Relaxed crystal structures

Ta2TeSe3 (P63/mmc), relaxed in r2SCAN:
{"group": "P6_3/mmc", "cell": {"a": 7.076, "c": 13.752}, "sites": [["Ta", "2b", 0, 0, 0.25], ["Ta", "6h", 0.4876, 0.9752, 0.25], ["Te", "4f", "1/3", "2/3", 0.6213], ["Se", "12k", 0.1644, 0.3288, 0.1288]]}

V3Mo3Te2Se10 (P31m), relaxed in r2SCAN:
{"group": "P31m", "cell": {"a": 5.901, "c": 13.556}, "sites": [["V", "1a", 0, 0, 0], ["V", "2b", "1/3", "2/3", 0.0007], ["Se", "3c", 0.3328, 0, 0.114], ["Se", "3c", 0.6663, 0, 0.8871], ["Te", "2b", "1/3", "2/3", 0.377], ["Se", "1a", 0, 0, 0.3933], ["Mo", "3c", 0.3274, 0, 0.514], ["Se", "1a", 0, 0, 0.636], ["Se", "2b", "1/3", "2/3", 0.6315]]}

Ti3Mo3Te2Se5S5 (Cm), relaxed in r2SCAN:
{"group": "Cm", "cell": {"a": 5.926, "b": 10.263, "c": 13.246, "beta": 89.28}, "sites": [["Ti", "2a", 0.995, 0, 0], ["Ti", "4b", 0.0008, 0.3314, 0.0003], ["Se", "2a", 0.3277, 0, 0.1207], ["S", "4b", 0.8288, 0.1666, 0.1072], ["S", "2a", 0.6649, 0, 0.8956], ["S", "4b", 0.6695, 0.3347, 0.8955], ["Te", "4b", 0.01, 0.3331, 0.3779], ["Se", "2a", 0.0091, 0, 0.3946], ["Mo", "2a", 0.3331, 0, 0.5176], ["Mo", "4b", 0.8423, 0.1636, 0.5178], ["Se", "2a", 0.0026, 0, 0.6422], ["Se", "4b", 0.0025, 0.3334, 0.6373]]}

MoRe3Te2Se4S2 (P1), relaxed in r2SCAN:
{"group": "P1", "cell": {"a": 6.712, "b": 6.756, "c": 7.451, "alpha": 71.46, "beta": 106.27, "gamma": 120.44}, "sites": [["Re", "1a", 0.195, 0.208, 0], ["Re", "1a", 0.7812, 0.7844, 0.0087], ["Mo", "1a", 0.2641, 0.8156, 0.0196], ["Re", "1a", 0.7426, 0.1894, -0.004], ["Te", "1a", 0.1278, 0.8508, 0.3038], ["Te", "1a", 0.8527, 0.1389, 0.7069], ["Se", "1a", 0.6236, 0.8358, 0.2549], ["Se", "1a", 0.3783, 0.1705, 0.7632], ["Se", "1a", 0.1116, 0.3676, 0.2169], ["Se", "1a", 0.8822, 0.6234, 0.8027], ["S", "1a", 0.606, 0.359, 0.1597], ["S", "1a", 0.377, 0.6312, 0.8432]]}

Pt6TiV3Te3Se9S8 (P3), relaxed in r2SCAN:
{"group": "P3", "cell": {"a": 6.577, "c": 18.385}, "sites": [["Ti", "1a", 0, 0, -0.0004], ["V", "3d", 0.4997, -0.0002, 0], ["S", "3d", 0.1691, 0.3371, 0.0777], ["S", "1c", "2/3", "1/3", 0.0768], ["S", "3d", 0.8304, 0.6625, 0.9217], ["S", "1b", "1/3", "2/3", 0.9228], ["Se", "3d", 0.3355, 0.0024, 0.2636], ["Pt", "1a", 0, 0, 0.3353], ["Pt", "1b", "1/3", "2/3", 0.3352], ["Pt", "1c", "2/3", "1/3", 0.3365], ["Te", "3d", 0.6665, -0.0017, 0.4139], ["Se", "3d", 0.3335, 0.0013, 0.5943], ["Pt", "1a", 0, 0, 0.6632], ["Pt", "1b", "1/3", "2/3", 0.6623], ["Pt", "1c", "2/3", "1/3", 0.6633], ["Se", "3d", 0.665, -0.0018, 0.7323]]}

NbPt6V3Te3Se9S8 (P3), relaxed in r2SCAN:
{"group": "P3", "cell": {"a": 6.607, "c": 18.334}, "sites": [["Nb", "1a", 0, 0, -0.0079], ["V", "3d", 0.4863, -0.0265, -0.0011], ["S", "3d", 0.1701, 0.3389, 0.0782], ["S", "1c", "2/3", "1/3", 0.0663], ["S", "3d", 0.8268, 0.6555, 0.9197], ["S", "1b", "1/3", "2/3", 0.9147], ["Se", "3d", 0.3352, 0.0016, 0.2646], ["Pt", "1a", 0, 0, 0.3361], ["Pt", "1b", "1/3", "2/3", 0.3362], ["Pt", "1c", "2/3", "1/3", 0.3371], ["Te", "3d", 0.6668, -0.001, 0.4144], ["Se", "3d", 0.3335, 0.0011, 0.5944], ["Pt", "1a", 0, 0, 0.663], ["Pt", "1b", "1/3", "2/3", 0.6623], ["Pt", "1c", "2/3", "1/3", 0.6632], ["Se", "3d", 0.6653, -0.0016, 0.7319]]}
